Relaxed crystal structures

Sr2Ag17 (R-3m), relaxed in r2SCAN:
{"group": "R-3m", "cell": {"a": 9.655, "c": 14.141}, "sites": [["Sr", "6c", 0, 0, 0.3405], ["Ag", "6c", 0, 0, 0.0981], ["Ag", "9d", 0.5, 0, 0.5], ["Ag", "18f", 0.2979, 0, 0], ["Ag", "18h", 0.5001, 0.4999, 0.1534]]}

SrAg3Al2 (P6/mmm), relaxed in r2SCAN:
{"group": "P6/mmm", "cell": {"a": 5.806, "c": 4.244}, "sites": [["Sr", "1a", 0, 0, 0], ["Al", "2c", "1/3", "2/3", 0], ["Ag", "3g", 0.5, 0, 0.5]]}

Sr2Ag9Zn8 (R-3m), relaxed in r2SCAN:
{"group": "R-3m", "cell": {"a": 9.594, "c": 13.243}, "sites": [["Sr", "6c", 0, 0, 0.3447], ["Zn", "6c", 0, 0, 0.0956], ["Ag", "9d", 0.5, 0, 0.5], ["Zn", "18f", 0.2843, 0, 0], ["Ag", "18h", 0.5006, 0.4994, 0.1455]]}

SrCu5Sb3 (Cmcm), relaxed in r2SCAN:
{"group": "Cmcm", "cell": {"a": 4.198, "b": 13.126, "c": 12.897}, "sites": [["Sr", "4c", 0, 0.8323, 0.25], ["Cu", "4a", 0, 0, 0], ["Cu", "8f", 0, 0.551, 0.1463], ["Cu", "8f", 0, 0.1783, 0.0632], ["Sb", "8f", 0, 0.375, 0.0492], ["Sb", "4c", 0, 0.1129, 0.25]]}
